Relaxed structures: CdAlBiTe

In CdAlBiTe, a fraction x of the Cd atoms was replaced by Zn. Every composition used one cell of 12 atoms with 3 of these sites, and the atoms and the lattice relaxed.

CdAlBiTe (Cm), relaxed in r2SCAN+D3(BJ)-ATM:
{"group": "Cm", "cell": {"a": 7.838, "b": 4.525, "c": 7.915, "beta": 109.27}, "sites": [["Al", "2a", 0.0006, 0.5, 0.5019], ["Bi", "2a", 0.3724, 0.5, 0.6174], ["Cd", "2a", 0.4996, 0.5, 0.9987], ["Te", "2a", 0.3822, 0, 0.1466]]}

ZnCd2Al3Bi3Te3 (Cm), relaxed in PBEsol:
{"group": "Cm", "cell": {"a": 7.761, "b": 13.449, "c": 7.772, "beta": 109.41}, "sites": [["Al", "2a", 0.0018, 0.5, 0.5012], ["Al", "4b", 0.0005, 0.1634, 0.5016], ["Bi", "2a", 0.3779, 0.5, 0.6377], ["Bi", "4b", 0.3728, 0.1678, 0.6144], ["Cd", "4b", 0.4994, 0.1676, 0.0005], ["Te", "2a", 0.3664, 0, 0.1372], ["Te", "4b", 0.3852, 0.3413, 0.1384], ["Zn", "2a", 0.0027, 0, 0.008]]}

ZnCd2Al3Bi3Te3 (Cm), relaxed in r2SCAN+D3(BJ)-ATM:
{"group": "Cm", "cell": {"a": 7.769, "b": 13.466, "c": 7.794, "beta": 109.37}, "sites": [["Al", "2a", 0.4981, 0, 0.4985], ["Al", "4b", 0.4993, 0.3365, 0.4981], ["Bi", "2a", 0.1222, 0, 0.363], ["Bi", "4b", 0.1274, 0.3322, 0.3864], ["Cd", "4b", 0.0012, 0.3322, 0.0009], ["Te", "2a", 0.1331, 0.5, 0.861], ["Te", "4b", 0.1142, 0.1584, 0.8597], ["Zn", "2a", 0.4976, 0.5, 0.9932]]}

ZnCd2Al3Bi3Te3 (Cm), relaxed in HSE06:
{"group": "Cm", "cell": {"a": 7.803, "b": 13.522, "c": 7.831, "beta": 109.38}, "sites": [["Al", "2a", 0.4987, 0, 0.4986], ["Al", "4b", 0.4994, 0.3362, 0.4983], ["Bi", "2a", 0.1232, 0, 0.3656], ["Bi", "4b", 0.1277, 0.3323, 0.3864], ["Cd", "4b", 0.0007, 0.3325, 0.0004], ["Te", "2a", 0.132, 0.5, 0.86], ["Te", "4b", 0.114, 0.159, 0.8589], ["Zn", "2a", 0.4979, 0.5, 0.9938]]}

Zn2CdAl3Bi3Te3 (Cm), relaxed in PBEsol:
{"group": "Cm", "cell": {"a": 7.689, "b": 13.321, "c": 7.677, "beta": 109.47}, "sites": [["Al", "2a", 0.1667, 0, 0.4991], ["Al", "4b", 0.1655, 0.3303, 0.499], ["Bi", "2a", 0.2938, 0.5, 0.388], ["Bi", "4b", 0.2892, 0.1656, 0.3662], ["Cd", "2a", 0.1671, 0.5, 0.9984], ["Te", "2a", 0.276, 0, 0.8671], ["Te", "4b", 0.2963, 0.325, 0.8677], ["Zn", "4b", 0.1648, 0.166, 0.9937]]}

Zn2CdAl3Bi3Te3 (Cm), relaxed in HSE06:
{"group": "Cm", "cell": {"a": 7.735, "b": 13.402, "c": 7.734, "beta": 109.46}, "sites": [["Al", "2a", 0.1662, 0, 0.4986], ["Al", "4b", 0.1657, 0.3306, 0.4986], ["Bi", "2a", 0.2942, 0.5, 0.3887], ["Bi", "4b", 0.2901, 0.1657, 0.3689], ["Cd", "2a", 0.1671, 0.5, 0.9992], ["Te", "2a", 0.2756, 0, 0.8642], ["Te", "4b", 0.295, 0.3254, 0.8648], ["Zn", "4b", 0.1653, 0.166, 0.9952]]}

ZnAlBiTe (Cm), relaxed in r2SCAN:
{"group": "Cm", "cell": {"a": 7.656, "b": 4.42, "c": 7.636, "beta": 109.52}, "sites": [["Al", "2a", 0.0004, 0.5, 0.5011], ["Bi", "2a", 0.3766, 0.5, 0.63], ["Te", "2a", 0.3764, 0, 0.1292], ["Zn", "2a", 0.0015, 0, 0.0043]]}

ZnAlBiTe (Cm), relaxed in PBEsol:
{"group": "Cm", "cell": {"a": 7.615, "b": 4.396, "c": 7.595, "beta": 109.51}, "sites": [["Al", "2a", 0.4999, 0, 0.4996], ["Bi", "2a", 0.1231, 0, 0.3689], ["Te", "2a", 0.1241, 0.5, 0.8725], ["Zn", "2a", 0.498, 0.5, 0.9944]]}

ZnAlBiTe (Cm), relaxed in r2SCAN+D3(BJ)-ATM:
{"group": "Cm", "cell": {"a": 7.622, "b": 4.401, "c": 7.603, "beta": 109.51}, "sites": [["Al", "2a", 0.0003, 0.5, 0.501], ["Bi", "2a", 0.3767, 0.5, 0.6302], ["Te", "2a", 0.3763, 0, 0.1289], ["Zn", "2a", 0.0016, 0, 0.0046]]}

ZnAlBiTe (Cm), relaxed in HSE06:
{"group": "Cm", "cell": {"a": 7.666, "b": 4.426, "c": 7.648, "beta": 109.52}, "sites": [["Al", "2a", 0.4997, 0, 0.4989], ["Bi", "2a", 0.1238, 0, 0.3714], ["Te", "2a", 0.1231, 0.5, 0.8694], ["Zn", "2a", 0.4985, 0.5, 0.9957]]}
